Relaxed point defects in Cu2AlGaTe4 (I-4)

Each is one defect in a periodic cell, named by the atoms that it adds and removes. Nearby atoms may have rearranged, and its site needn't be the most stable one. Unless it was free, the lattice is the bulk crystal's, which may come from another functional.

One Te vacancy (Al6Cu12Ga6Te23, charge +2), relaxed in r2SCAN:
47
Lattice="3.0191 -9.0573 -6.004 3.0191 9.0573 -6.004 9.0573 -3.0191 6.004" pbc="T T T"
Cu 6.059 -3.008 -9.002
Te 4.539 -1.566 -7.507
Te 10.567 -1.549 -7.518
Te 7.544 1.583 -7.529
Te 4.555 4.457 -7.521
Te 7.557 -4.448 -7.432
Al 6.081 -0.004 -6.058
Al 6.009 -6.076 -6.005
Cu 3.049 -3.019 -6.013
Cu 9.119 -2.989 -5.993
Cu 3.094 3.015 -6.025
Te 7.608 4.553 -4.563
Te 7.624 -7.518 -4.502
Te 4.469 -4.548 -4.528
Te 10.534 -4.506 -4.461
Te 7.567 -1.547 -4.53
Te 13.632 -1.5 -4.51
Te 4.428 1.415 -4.53
Te 10.494 1.547 -4.537
Te 4.47 7.552 -4.523
Ga 5.667 3.329 -3.358
Cu 9.392 -0.347 -3.349
Ga 6.035 -9.044 -3.013
Cu 3.023 -6.041 -3.038
Cu 9.081 -6.043 -2.985
Ga 6.028 -3.065 -3.013
Cu 2.937 -0.003 -3.003
Ga 12.092 -2.957 -2.941
Te 4.508 -1.449 -1.577
Te 10.547 4.592 -1.598
Te 10.567 -7.469 -1.471
Te 7.554 -4.591 -1.513
Te 1.479 1.422 -1.476
Te 10.564 -1.423 -1.436
Al 3.003 -2.974 -0.057
Al 9.049 -9.05 -0.005
Cu 6.022 -6.03 -0.049
Al 9.06 -3.055 -0.007
Cu 12.002 5.998 0.001
Cu 5.694 -0.369 0.315
Al 9.566 3.425 0.453
Te 10.635 -4.552 1.476
Te 7.545 -1.527 1.5
Te 10.698 1.416 1.553
Ga 9.098 -6.077 2.986
Cu 5.987 -2.962 2.954
Ga 9.023 -0.001 3.078

One Te vacancy (Al6Cu12Ga6Te23, charge -2), relaxed in r2SCAN:
47
Lattice="3.0191 -9.0573 -6.004 3.0191 9.0573 -6.004 9.0573 -3.0191 6.004" pbc="T T T"
Cu 6.154 -3.072 -8.942
Te 7.711 -4.618 -7.563
Te 4.538 -1.56 -7.561
Te 10.555 -1.542 -7.503
Te 7.524 1.601 -7.493
Te 4.535 4.54 -7.512
Al 6.09 -5.96 -6.065
Cu 9.009 -3.036 -6.016
Al 5.911 0.068 -6.019
Cu 3.013 3.123 -5.956
Te 10.555 -4.533 -4.608
Te 7.54 -1.475 -4.577
Te 7.601 -7.467 -4.471
Te 4.483 -4.502 -4.53
Te 13.625 -1.479 -4.517
Te 4.48 1.589 -4.528
Te 10.505 1.587 -4.542
Te 7.588 4.567 -4.482
Te 4.475 7.558 -4.511
Cu 9.253 -0.198 -3.267
Cu 3.012 0.083 -3.07
Ga 6.017 -9.023 -2.999
Cu 3.006 -5.996 -3.018
Cu 9.127 -5.942 -3.032
Ga 6.039 -2.979 -3.013
Ga 11.998 -3.021 -3.048
Ga 6.649 2.434 -2.694
Te 10.573 -7.475 -1.513
Te 7.573 -4.531 -1.52
Te 4.518 -1.387 -1.54
Te 10.565 -1.369 -1.469
Te 1.514 1.452 -1.454
Te 10.433 4.48 -1.418
Al 8.607 2.502 -0.257
Al 9.048 -9.024 -0.014
Cu 12.082 -5.999 -0.024
Cu 6.007 -5.932 -0.022
Al 3.076 -3.005 0.029
Al 9.06 -2.964 -0.012
Cu 12.006 5.992 -0.024
Cu 5.817 -0.215 0.275
Te 10.611 -4.491 1.477
Te 10.626 1.606 1.531
Te 7.547 -1.5 1.56
Ga 9.015 -5.934 3.047
Cu 6.07 -3.028 3.024
Ga 9.169 0.054 3.003

One Te vacancy (Al6Cu12Ga6Te23, charge +1, atomic moments summing to 0.6 μB), loosely relaxed in r2SCAN:
47
Lattice="3.0191 -9.0573 -6.004 3.0191 9.0573 -6.004 9.0573 -3.0191 6.004" pbc="T T T"
Cu 6.048 -3.015 -9.028
Te 7.571 -4.502 -7.527
Te 4.534 -1.573 -7.525
Te 10.543 -1.55 -7.524
Te 7.529 1.583 -7.514
Te 4.555 4.472 -7.524
Al 6.034 -6.005 -6.037
Cu 3.028 -3.006 -6.022
Cu 9.034 -3.021 -6.047
Al 6.011 0.021 -6.031
Al 12.046 0.007 -6.022
Cu 3.098 3.018 -6.047
Al 6.04 6.031 -5.995
Te 7.552 -1.533 -4.55
Te 7.603 -7.5 -4.512
Te 4.453 -4.534 -4.533
Te 10.513 -4.492 -4.491
Te 13.619 -1.493 -4.516
Te 4.471 1.497 -4.517
Te 10.485 1.56 -4.548
Te 7.581 4.515 -4.512
Te 4.463 7.56 -4.529
Cu 9.341 -0.304 -3.337
Cu 2.977 0.035 -3.057
Ga 6.013 -9.027 -3.015
Cu 3.022 -6.04 -3.035
Cu 9.079 -6.032 -3
Ga 6.012 -3.034 -3.022
Ga 12.072 -2.963 -2.951
Ga 6.183 2.826 -2.873
Te 4.468 -1.46 -1.563
Te 10.545 4.617 -1.609
Te 10.557 -7.473 -1.487
Te 7.547 -4.574 -1.533
Te 1.499 1.438 -1.483
Te 10.547 -1.408 -1.448
Cu 6 -5.983 -0.045
Al 9.038 -3.037 -0.015
Cu 12.007 6.014 -0.01
Cu 5.691 -0.326 0.278
Al 9.558 3.438 0.437
Te 10.62 -4.527 1.47
Te 7.523 -1.506 1.492
Te 10.691 1.423 1.523
Cu 5.962 -2.961 2.924
Ga 9.095 -6.065 2.982
Ga 9.034 -0.003 3.063

One Te vacancy (Al6Cu12Ga6Te23, charge -1, atomic moments summing to 0.6 μB), relaxed in r2SCAN:
47
Lattice="3.0191 -9.0573 -6.004 3.0191 9.0573 -6.004 9.0573 -3.0191 6.004" pbc="T T T"
Cu 6.05 -3.05 -9.025
Ga 9.028 0.015 -9.008
Te 7.612 -4.526 -7.567
Te 4.544 -1.562 -7.527
Te 10.554 -1.553 -7.514
Te 7.529 1.584 -7.495
Te 4.527 4.486 -7.497
Al 6.06 -5.966 -6.06
Cu 8.998 -3.014 -6.027
Al 5.95 0.072 -5.983
Al 6.065 6.001 -5.958
Cu 3.054 3.056 -5.919
Te 10.505 -4.532 -4.592
Te 7.587 -7.485 -4.497
Te 4.467 -4.515 -4.523
Te 7.55 -1.484 -4.535
Te 13.632 -1.488 -4.524
Te 10.511 1.566 -4.541
Te 7.593 4.524 -4.453
Te 4.465 7.552 -4.529
Te 4.586 1.613 -4.415
Cu 9.34 -0.267 -3.276
Ga 12.053 -3.05 -3.051
Cu 3.042 0.085 -3.071
Cu 3.012 -6.017 -3.014
Cu 9.093 -5.986 -3.028
Ga 6.031 -3.005 -3.001
Ga 6.586 2.683 -2.505
Te 10.568 -7.473 -1.514
Te 7.562 -4.559 -1.515
Te 4.475 -1.448 -1.532
Te 10.615 -1.427 -1.457
Te 1.515 1.475 -1.502
Te 10.505 4.56 -1.48
Al 8.738 2.809 -0.314
Al 9.05 -9.039 -0.024
Cu 6.001 -5.964 -0.015
Cu 12.077 -6.01 -0.019
Al 9.064 -3.001 -0.019
Cu 5.741 -0.275 0.274
Te 10.563 1.583 1.427
Te 10.63 -4.494 1.488
Te 7.542 -1.495 1.507
Ga 9.055 -5.986 3.027
Cu 6.054 -3.002 2.981
Ga 9.118 0.06 2.979
Cu 9.035 -3.016 5.981

One Ga vacancy (Al6Cu12Ga5Te24, charge -3), relaxed in r2SCAN:
47
Lattice="3.0191 -9.0573 -6.004 3.0191 9.0573 -6.004 9.0573 -3.0191 6.004" pbc="T T T"
Cu 6.109 -3.062 -8.954
Cu 6.015 3.01 -8.97
Te 7.61 -4.593 -7.576
Te 4.552 -1.585 -7.522
Te 10.553 -1.579 -7.507
Te 7.53 1.553 -7.462
Te 4.535 4.491 -7.46
Al 6.079 -5.918 -6.054
Cu 8.96 -3.063 -6.049
Al 12.051 -0.006 -6.008
Cu 3.063 2.932 -5.967
Cu 3.024 9.045 -6.008
Al 5.921 0.044 -5.933
Te 10.526 -4.55 -4.563
Te 7.592 -7.539 -4.539
Te 4.444 -4.537 -4.48
Te 7.593 -1.497 -4.523
Te 13.623 -1.519 -4.5
Te 10.5 1.505 -4.505
Te 4.494 7.526 -4.521
Te 4.589 1.59 -4.425
Te 7.504 4.464 -4.43
Cu 3.053 0.068 -3.081
Cu 9.02 5.988 -3.056
Ga 6.017 -9.033 -3.01
Cu 9.06 -6.028 -3.04
Ga 12.046 -3.069 -2.988
Ga 6.022 -2.981 -3.007
Cu 8.999 0.029 -2.947
Te 7.494 1.554 -1.579
Te 10.562 -7.506 -1.51
Te 7.546 -4.579 -1.515
Te 10.56 -1.454 -1.508
Te 4.524 -1.409 -1.507
Te 1.526 1.467 -1.478
Te 10.551 4.562 -1.484
Al 9.033 2.875 -0.054
Cu 5.999 -5.961 0.038
Cu 12.079 -6.036 -0.011
Al 9.048 -3.011 -0.01
Cu 6.124 0.042 -0.044
Al 3.154 -3.054 0.052
Te 10.623 -4.507 1.491
Te 7.486 -1.527 1.505
Te 10.671 1.502 1.506
Ga 9.07 -6.041 3.013
Ga 9.094 -0.017 2.977

One Ga vacancy (Al6Cu12Ga5Te24, charge -2, atomic moments summing to 0.7 μB), relaxed in r2SCAN:
47
Lattice="3.0191 -9.0573 -6.004 3.0191 9.0573 -6.004 9.0573 -3.0191 6.004" pbc="T T T"
Cu 6.098 -3.06 -8.972
Ga 9.031 0.019 -9.008
Cu 6.022 3.018 -8.972
Te 7.617 -4.56 -7.556
Te 4.542 -1.595 -7.527
Te 10.556 -1.58 -7.507
Te 7.534 1.563 -7.461
Te 4.536 4.489 -7.462
Al 6.081 -5.944 -6.05
Cu 8.978 -3.05 -6.031
Al 5.92 0.049 -5.956
Al 12.053 -0.005 -6.013
Cu 3.067 2.935 -5.967
Cu 9.011 3.108 -5.958
Te 7.594 -7.547 -4.526
Te 4.449 -4.54 -4.492
Te 10.518 -4.548 -4.548
Te 7.579 -1.495 -4.524
Te 13.637 -1.508 -4.506
Te 10.498 1.513 -4.51
Te 4.496 7.521 -4.523
Te 4.583 1.58 -4.422
Te 7.497 4.458 -4.41
Cu 3.055 0.064 -3.073
Cu 9.02 5.99 -3.061
Cu 9.057 -6.033 -3.029
Ga 12.059 -3.051 -3.012
Ga 6.017 -2.992 -3.007
Cu 9.011 0.019 -2.971
Te 7.49 1.518 -1.563
Te 10.564 -7.503 -1.506
Te 7.539 -4.585 -1.513
Te 4.524 -1.414 -1.506
Te 10.564 -1.447 -1.504
Te 1.525 1.461 -1.483
Te 10.557 4.573 -1.491
Al 9.031 2.912 -0.059
Cu 12.076 -6.035 -0.004
Al 3.156 -3.064 0.048
Al 9.046 -3.016 -0.017
Cu 0.009 -0.013 -0.002
Cu 6.117 0.031 -0.029
Te 10.626 -4.505 1.492
Te 7.486 -1.531 1.505
Te 10.664 1.497 1.495
Ga 9.073 -6.041 3.005
Ga 9.088 -0.015 2.98

One Al vacancy (Al5Cu12Ga6Te24, charge -3), loosely relaxed in r2SCAN:
47
Lattice="3.0191 -9.0573 -6.004 3.0191 9.0573 -6.004 9.0573 -3.0191 6.004" pbc="T T T"
Cu 6.034 -0.001 -11.996
Cu 5.938 -2.961 -8.964
Cu 6.132 2.977 -8.945
Te 7.525 -4.429 -7.491
Te 10.551 -1.547 -7.518
Te 4.538 4.463 -7.485
Te 4.603 -1.453 -7.403
Te 7.47 1.453 -7.399
Cu 3.088 -3 -6.078
Cu 9.002 2.966 -6.056
Al 6.038 -6.002 -6.004
Al 12.071 -0.035 -5.993
Cu 9.014 -2.956 -5.94
Cu 3.041 2.978 -5.935
Te 7.623 -7.544 -4.551
Te 7.493 -1.437 -4.596
Te 4.57 1.445 -4.612
Te 4.483 -4.53 -4.488
Te 10.498 -4.519 -4.53
Te 13.639 -1.509 -4.475
Te 10.503 1.49 -4.505
Te 7.582 4.513 -4.503
Te 4.487 7.551 -4.487
Ga 6.17 -2.984 -3.066
Cu 9.021 -0.104 -3.059
Cu 3.066 0.088 -3.07
Ga 5.881 2.984 -3.058
Cu 9.06 -6.036 -3.016
Cu 9.037 6.036 -3.007
Ga 5.983 -8.919 -2.949
Ga 12.126 -3.135 -2.929
Te 7.545 1.468 -1.554
Te 10.56 -7.501 -1.484
Te 7.556 -4.612 -1.468
Te 4.533 -1.474 -1.532
Te 10.576 -1.46 -1.503
Te 1.52 1.456 -1.496
Te 10.554 4.571 -1.492
Al 3.032 -3.001 0.005
Al 9.088 -3.033 -0.024
Cu 6.059 -0.011 -0.049
Al 9.011 3.004 -0.005
Te 10.654 -4.53 1.489
Te 7.502 -1.529 1.483
Te 10.609 1.523 1.487
Ga 9.078 -6.05 2.994
Ga 9.059 0.005 3.004

One Al vacancy (Al5Cu12Ga6Te24, charge -2, atomic moments summing to 0.8 μB), relaxed in r2SCAN:
47
Lattice="3.0191 -9.0573 -6.004 3.0191 9.0573 -6.004 9.0573 -3.0191 6.004" pbc="T T T"
Cu 6.039 0.004 -11.991
Cu 5.942 -2.957 -8.958
Cu 6.138 2.974 -8.938
Te 7.525 -4.433 -7.499
Te 10.548 -1.545 -7.52
Te 4.542 4.459 -7.487
Te 4.594 -1.456 -7.4
Te 7.471 1.443 -7.384
Cu 3.089 -3.003 -6.072
Cu 9.003 2.971 -6.063
Al 6.041 -6.01 -6.007
Cu 9.019 -2.956 -5.96
Al 12.078 -0.033 -6.001
Cu 3.034 2.984 -5.952
Te 7.518 -1.43 -4.578
Te 4.547 1.429 -4.602
Te 7.622 -7.542 -4.545
Te 4.479 -4.535 -4.487
Te 10.482 -4.522 -4.531
Te 13.644 -1.507 -4.472
Te 10.504 1.497 -4.513
Te 7.587 4.512 -4.5
Te 4.482 7.555 -4.483
Ga 6.139 -2.978 -3.061
Cu 9.029 -0.083 -3.052
Cu 3.063 0.075 -3.056
Ga 5.902 2.979 -3.064
Ga 5.979 -8.918 -2.956
Cu 9.061 -6.04 -3.01
Ga 12.129 -3.141 -2.955
Cu 9.038 6.037 -3.006
Te 10.567 -7.497 -1.486
Te 7.548 -4.61 -1.483
Te 4.531 -1.467 -1.521
Te 10.582 -1.466 -1.508
Te 1.517 1.451 -1.498
Te 7.545 1.461 -1.545
Te 10.561 4.584 -1.491
Al 3.027 -3.003 0.01
Al 9.078 -3.036 -0.025
Cu 6.055 -0.007 -0.039
Al 9.021 3.012 -0.018
Te 10.655 -4.536 1.485
Te 7.496 -1.529 1.482
Te 10.62 1.528 1.496
Ga 9.074 -6.045 2.989
Ga 9.057 0.001 2.999

One interstitial Te atom (Al6Cu12Ga6Te25, charge -2), loosely relaxed in r2SCAN:
49
Lattice="3.0191 -9.0573 -6.004 3.0191 9.0573 -6.004 9.0573 -3.0191 6.004" pbc="T T T"
Cu 6.029 -3.072 -9.104
Te 10.369 -1.451 -7.797
Te 7.529 -4.53 -7.596
Te 4.647 4.483 -7.554
Te 4.534 -1.748 -7.439
Te 7.61 1.506 -7.409
Cu 8.759 -2.794 -6.284
Al 5.985 -6.042 -6.104
Cu 3.288 2.861 -6.13
Al 6.068 -0.125 -6.002
Al 6.066 6.02 -5.986
Cu 9.155 2.897 -5.91
Al 11.901 -0.665 -5.64
Te 11.009 -3.235 -5.15
Te 7.506 -7.497 -4.563
Te 4.377 7.515 -4.642
Te 4.554 -4.494 -4.516
Te 4.548 1.395 -4.509
Te 7.635 4.471 -4.529
Te 7.63 -1.503 -4.427
Te 10.525 1.339 -4.4
Te 14.032 -1.497 -4.254
Te 10.965 -6.11 -3.698
Ga 5.864 -8.99 -3.223
Ga 6.053 -3.013 -2.96
Cu 2.952 0.038 -2.989
Ga 6.09 2.951 -3.01
Ga 12.07 2.973 -3.002
Cu 3.299 -5.935 -2.882
Ga 12.312 -3.012 -2.923
Cu 9.055 -0.042 -2.851
Cu 8.743 -6.45 -2.56
Te 1.411 1.6 -1.633
Te 10.55 4.584 -1.562
Te 10.646 -1.529 -1.452
Te 4.495 -1.432 -1.493
Te 7.528 -4.564 -1.394
Te 7.557 1.444 -1.44
Te 10.26 -7.923 -1.012
Cu 11.915 -6.214 0.029
Cu 5.991 0.013 0.018
Al 9.076 -2.983 0.066
Al 9.179 2.978 0.056
Te 10.935 1.354 1.272
Te 10.616 -4.554 1.508
Te 7.494 -1.45 1.502
Ga 8.869 0.464 2.862
Cu 5.991 -2.977 2.951
Cu 9.055 -2.944 5.881

One interstitial Te atom (Al6Cu12Ga6Te25, charge -1, atomic moments summing to 0.6 μB), loosely relaxed in r2SCAN:
49
Lattice="3.0191 -9.0573 -6.004 3.0191 9.0573 -6.004 9.0573 -3.0191 6.004" pbc="T T T"
Cu 6.009 -3.067 -9.076
Te 10.419 -1.474 -7.768
Te 7.508 -4.523 -7.577
Te 4.605 4.465 -7.519
Te 4.554 -1.687 -7.446
Te 7.584 1.531 -7.438
Cu 8.749 -2.786 -6.278
Al 5.998 -6.04 -6.063
Cu 3.204 2.88 -6.081
Al 6.067 -0.084 -5.994
Al 6.068 6.008 -5.988
Cu 9.121 2.915 -5.927
Al 11.939 -0.552 -5.737
Te 10.963 -3.373 -5.186
Te 7.512 -7.547 -4.565
Te 4.391 7.49 -4.607
Te 4.542 -4.493 -4.507
Te 4.538 1.425 -4.502
Te 10.554 1.37 -4.452
Te 7.631 4.473 -4.512
Te 7.624 -1.484 -4.439
Te 13.983 -1.482 -4.328
Te 10.896 -5.917 -3.672
Ga 5.868 -9.003 -3.184
Ga 6.059 -3.012 -2.968
Cu 3.001 0.011 -2.992
Ga 6.077 2.971 -2.995
Ga 12.103 2.98 -3.011
Cu 3.231 -5.937 -2.907
Ga 12.281 -2.979 -2.944
Cu 9.076 -0.019 -2.904
Cu 8.703 -6.435 -2.599
Te 1.467 1.512 -1.574
Te 10.563 4.537 -1.555
Te 4.514 -1.452 -1.484
Te 10.621 -1.511 -1.472
Te 7.558 1.434 -1.458
Te 7.513 -4.564 -1.394
Te 10.369 -7.833 -1.119
Cu 11.991 -6.149 0.015
Cu 6.02 -0.01 0.013
Al 9.085 -3.002 0.053
Al 9.119 2.965 0.059
Te 10.844 1.358 1.352
Te 10.644 -4.548 1.503
Te 7.503 -1.475 1.509
Cu 6.03 -3.012 2.963
Ga 8.985 0.244 2.96
Cu 9.047 -3.005 5.911

One interstitial Te atom (Al6Cu12Ga6Te25, charge -3, atomic moments summing to 0.6 μB), loosely relaxed in r2SCAN:
49
Lattice="3.0191 -9.0573 -6.004 3.0191 9.0573 -6.004 9.0573 -3.0191 6.004" pbc="T T T"
Cu 6.033 -3.076 -9.098
Te 10.359 -1.449 -7.803
Te 7.533 -4.526 -7.585
Te 4.68 4.482 -7.6
Te 4.527 -1.749 -7.445
Te 7.613 1.501 -7.409
Cu 8.748 -2.773 -6.275
Cu 3.325 2.856 -6.183
Al 5.999 -6.064 -6.108
Al 6.058 -0.127 -6.007
Al 6.056 6.019 -5.999
Cu 9.151 2.896 -5.903
Al 11.878 -0.631 -5.624
Te 10.993 -3.189 -5.126
Te 7.52 -7.507 -4.561
Te 4.378 7.509 -4.637
Te 4.571 -4.491 -4.545
Te 4.54 1.396 -4.52
Te 7.628 4.481 -4.54
Te 7.613 -1.488 -4.421
Te 10.48 1.332 -4.367
Te 14.045 -1.484 -4.273
Te 10.97 -6.072 -3.724
Ga 5.868 -8.992 -3.228
Cu 2.964 0.023 -2.995
Ga 6.092 2.952 -3.015
Ga 12.042 2.982 -2.995
Cu 3.339 -5.942 -2.912
Ga 6.056 -3.029 -2.945
Ga 12.319 -2.978 -2.921
Cu 9.028 -0.05 -2.816
Cu 8.754 -6.465 -2.575
Te 1.453 1.55 -1.612
Te 4.492 -1.436 -1.499
Te 10.52 4.604 -1.54
Te 7.543 -4.594 -1.402
Te 10.624 -1.53 -1.435
Te 7.539 1.441 -1.418
Te 10.211 -7.885 -0.985
Cu 11.904 -6.204 0.033
Cu 5.988 -0.014 0.03
Al 9.055 -2.994 0.08
Al 9.208 2.938 0.059
Te 11 1.381 1.214
Te 10.611 -4.548 1.52
Te 7.483 -1.489 1.509
Cu 5.979 -2.984 2.949
Ga 8.905 0.481 2.886
Cu 9.057 -2.954 5.882

One interstitial Ga atom (Al6Cu12Ga7Te24, charge +3), relaxed in r2SCAN:
49
Lattice="3.0191 -9.0573 -6.004 3.0191 9.0573 -6.004 9.0573 -3.0191 6.004" pbc="T T T"
Cu 6.042 -0.017 -11.988
Cu 5.955 -2.968 -9.016
Ga 9.049 0 -8.975
Te 7.463 -4.471 -7.493
Te 10.579 -1.625 -7.509
Te 7.55 1.621 -7.517
Te 4.528 4.519 -7.487
Te 4.614 -1.36 -7.45
Cu 8.91 -2.938 -6.106
Cu 3.132 2.967 -6.065
Al 6.029 -6.079 -5.963
Al 11.876 -0.117 -5.809
Al 6.189 0.168 -5.823
Te 4.443 -4.503 -4.568
Te 10.592 -4.442 -4.564
Te 7.634 -7.568 -4.486
Te 13.7 -1.461 -4.512
Te 10.44 1.564 -4.465
Te 7.611 4.528 -4.532
Te 4.473 7.551 -4.494
Te 7.64 -1.499 -4.45
Te 4.455 1.531 -4.443
Cu 9.247 -6.093 -3.024
Cu 3.01 -5.963 -2.994
Ga 6.038 -3.058 -3.013
Cu 3.038 -0.09 -3.031
Cu 9.017 0.066 -2.96
Ga 6.022 3.096 -3.002
Cu 9.053 6.001 -3.034
Ga 12.032 -6.049 -2.871
Ga 12.106 -2.783 -2.945
Te 7.621 -4.631 -1.567
Te 10.624 4.627 -1.552
Te 4.554 -1.484 -1.51
Te 1.574 1.347 -1.478
Te 7.468 1.479 -1.496
Te 10.494 -7.762 -1.445
Te 10.492 -1.367 -1.434
Cu 12.082 -6.062 -0.255
Al 9.077 3.046 -0.189
Cu 6.068 -5.995 -0.054
Al 9.054 -3.073 -0.014
Al 3.036 -2.997 0.016
Cu 6.004 -0.011 -0.012
Te 10.675 -4.579 1.405
Te 7.434 -1.582 1.421
Te 10.544 1.486 1.48
Ga 9.098 -6.024 2.965
Ga 9.032 -0.283 3.01

One interstitial Ga atom (Al6Cu12Ga7Te24, charge +2, atomic moments summing to 0.7 μB), relaxed in r2SCAN:
49
Lattice="3.0191 -9.0573 -6.004 3.0191 9.0573 -6.004 9.0573 -3.0191 6.004" pbc="T T T"
Cu 6.04 -0.01 -11.996
Cu 5.939 -2.98 -9.026
Ga 9.047 0.011 -9.001
Te 7.462 -4.462 -7.515
Te 10.543 -1.616 -7.526
Te 7.578 1.637 -7.522
Te 4.546 4.499 -7.506
Te 4.644 -1.375 -7.403
Cu 8.909 -2.943 -6.097
Cu 3.129 2.965 -6.066
Al 6.04 -6.071 -5.986
Al 6.196 0.175 -5.855
Al 11.889 -0.135 -5.842
Te 4.464 -4.517 -4.561
Te 10.526 -4.427 -4.603
Te 7.633 -7.56 -4.501
Te 7.636 -1.491 -4.451
Te 13.675 -1.492 -4.502
Te 4.47 1.533 -4.452
Te 10.453 1.544 -4.47
Te 7.612 4.536 -4.526
Te 4.461 7.548 -4.498
Cu 9.215 -6.074 -3.033
Cu 3.024 -5.987 -3.021
Ga 6.036 -3.048 -3.01
Cu 3.034 -0.068 -3.029
Cu 9.032 0.051 -2.954
Ga 6.029 3.09 -2.994
Cu 9.053 6.014 -3.02
Ga 12.039 -6.041 -2.868
Ga 12.096 -2.868 -2.946
Te 7.612 -4.616 -1.556
Te 4.542 -1.479 -1.507
Te 1.557 1.374 -1.486
Te 7.483 1.471 -1.495
Te 10.61 4.614 -1.539
Te 10.466 -7.729 -1.412
Te 10.524 -1.395 -1.449
Cu 12.085 -6.06 -0.185
Al 9.07 3.038 -0.14
Cu 6.074 -5.991 -0.032
Al 9.056 -3.056 -0.011
Al 3.024 -3.003 0.011
Cu 6.014 -0.019 -0.009
Te 10.658 -4.565 1.432
Te 7.447 -1.568 1.444
Te 10.601 1.448 1.433
Ga 9.089 -6.034 2.977
Ga 9.038 -0.203 3.005

One interstitial Al atom (Al7Cu12Ga6Te24, charge +2, atomic moments summing to 0.6 μB), loosely relaxed in r2SCAN:
49
Lattice="3.0191 -9.0573 -6.004 3.0191 9.0573 -6.004 9.0573 -3.0191 6.004" pbc="T T T"
Cu 6.04 -3 -8.993
Ga 8.932 0.099 -8.925
Te 7.546 -4.453 -7.488
Te 4.544 -1.553 -7.492
Te 10.531 -1.52 -7.461
Te 4.488 4.48 -7.511
Te 7.475 1.656 -7.439
Al 6.032 -6.02 -6.021
Cu 3.075 -3.015 -5.988
Cu 9.051 -3.041 -5.982
Al 6.022 0.003 -5.976
Cu 3.019 3.02 -5.991
Al 5.988 6.027 -6.023
Te 4.496 -4.537 -4.49
Te 10.52 -4.509 -4.493
Te 7.646 -1.478 -4.52
Te 13.658 -1.501 -4.498
Te 4.461 1.519 -4.493
Te 10.501 1.506 -4.495
Te 7.585 4.485 -4.514
Te 4.437 7.572 -4.5
Te 7.616 -7.507 -4.447
Cu 2.988 -5.995 -3.011
Cu 9.116 -6.015 -2.973
Ga 6.112 -3.03 -3.049
Ga 12.097 -3.004 -2.989
Cu 3.013 0.029 -3.005
Cu 9.063 0.002 -2.986
Ga 5.996 2.99 -2.942
Te 10.588 -7.458 -1.46
Te 7.564 -4.597 -1.498
Te 4.549 -1.467 -1.532
Te 10.588 -1.437 -1.496
Te 1.522 1.449 -1.48
Te 7.568 1.452 -1.477
Te 10.551 4.597 -1.492
Al 9.15 -3.084 -0.058
Cu 12.056 -12.058 -0.009
Al 9.1 -9.022 0.043
Cu 6.077 -6.038 0.006
Cu 6.082 -0.001 0.033
Al 9.054 3.037 0.03
Te 10.669 -4.542 1.511
Al 4.779 -1.473 1.52
Te 7.654 -1.519 1.515
Te 10.658 1.54 1.49
Ga 9.042 -6.017 2.982
Cu 6.035 -3.003 2.991
Ga 9.137 0.099 3.081

Te in place of one Cu atom (Al6Cu11Ga6Te25, charge +3), loosely relaxed in r2SCAN:
48
Lattice="3.0191 -9.0573 -6.004 3.0191 9.0573 -6.004 9.0573 -3.0191 6.004" pbc="T T T"
Cu 6.038 -3.051 -9.012
Te 7.573 -4.468 -7.533
Te 4.548 -1.568 -7.538
Te 10.571 -1.609 -7.524
Te 7.774 1.364 -7.267
Te 4.284 4.659 -7.296
Al 6.116 -6.099 -6.092
Cu 9.062 -3.034 -6.029
Al 5.966 -0.068 -5.907
Te 4.693 -4.284 -4.729
Te 13.451 -1.727 -4.713
Te 7.632 -7.539 -4.512
Te 10.475 -4.555 -4.545
Te 7.646 -1.529 -4.505
Te 4.457 1.516 -4.486
Te 10.523 1.471 -4.473
Te 7.62 4.515 -4.509
Te 4.44 7.55 -4.481
Ga 6.11 -9.12 -3.08
Te 3.004 -6.018 -3.043
Cu 9.058 -6.036 -3.013
Cu 3.018 0.01 -2.995
Cu 9.037 -0.004 -2.988
Ga 6.059 3.011 -2.998
Ga 11.949 -3.105 -2.927
Ga 6.132 -2.947 -2.877
Te 10.577 -7.477 -1.523
Te 7.592 -4.605 -1.476
Te 4.517 -1.425 -1.486
Te 10.536 -1.444 -1.493
Te 1.502 1.446 -1.509
Te 7.542 1.435 -1.503
Te 10.535 4.592 -1.509
Al 8.995 -8.992 -0.107
Cu 12.022 -5.975 -0.064
Cu 0.042 -0.056 -0.06
Al 9.052 -3.004 0.028
Cu 6.041 0.002 -0.003
Al 9.048 2.991 -0.014
Cu 6.131 -6.01 0.069
Al 3.083 -2.957 0.079
Cu 11.999 -0.052 0.064
Te 10.653 -4.502 1.497
Te 7.477 -1.504 1.489
Te 10.604 1.515 1.52
Ga 8.999 -5.939 2.911
Cu 6.048 -3.015 2.963
Ga 9.044 -0.022 2.99

Te in place of one Cu atom (Al6Cu11Ga6Te25, charge +1), loosely relaxed in r2SCAN:
48
Lattice="3.0191 -9.0573 -6.004 3.0191 9.0573 -6.004 9.0573 -3.0191 6.004" pbc="T T T"
Cu 5.96 -3.128 -8.978
Te 7.573 -4.46 -7.48
Te 4.517 -1.591 -7.518
Te 10.63 -1.607 -7.473
Te 7.547 1.554 -7.526
Te 4.448 4.521 -7.436
Al 6.057 -6.04 -5.962
Cu 9.078 -3.017 -6.01
Al 6.066 -0.033 -6.045
Te 3.588 -8.405 -5.56
Te 10.483 -4.579 -4.552
Te 4.499 1.492 -4.598
Te 7.637 -7.591 -4.522
Te 4.456 -4.533 -4.508
Te 7.61 -1.533 -4.532
Te 10.42 1.511 -4.525
Te 7.6 4.496 -4.517
Te 4.661 7.323 -4.301
Te 13.357 -1.198 -4.186
Cu 3.119 -0.148 -3.196
Cu 9.054 -6.066 -3.018
Ga 11.962 -3.115 -2.961
Ga 6.054 -3.042 -3.032
Cu 9.016 -0.017 -3.013
Ga 6.007 3.003 -3.015
Ga 11.985 3.002 -3.019
Cu 9.046 5.968 -3.009
Ga 6.139 -9.048 -2.922
Cu 3.052 -5.879 -2.85
Te 1.826 1.668 -1.889
Te 10.57 -7.501 -1.501
Te 7.537 -4.618 -1.528
Te 4.528 -1.48 -1.537
Te 10.494 -1.488 -1.492
Te 7.49 1.405 -1.528
Te 10.526 4.53 -1.521
Al 3.073 -3.081 -0.059
Al 9.013 3 -0.105
Al 8.981 -8.995 -0.031
Cu 12.082 -6.064 -0.015
Cu 6.011 -6.031 -0.029
Al 9.016 -3.063 -0.003
Cu 6.02 -0.053 -0.029
Cu 12.015 -0.046 -0.021
Te 10.575 1.509 1.419
Te 10.573 -4.601 1.458
Te 7.428 -1.572 1.474
Ga 8.945 0.045 2.868
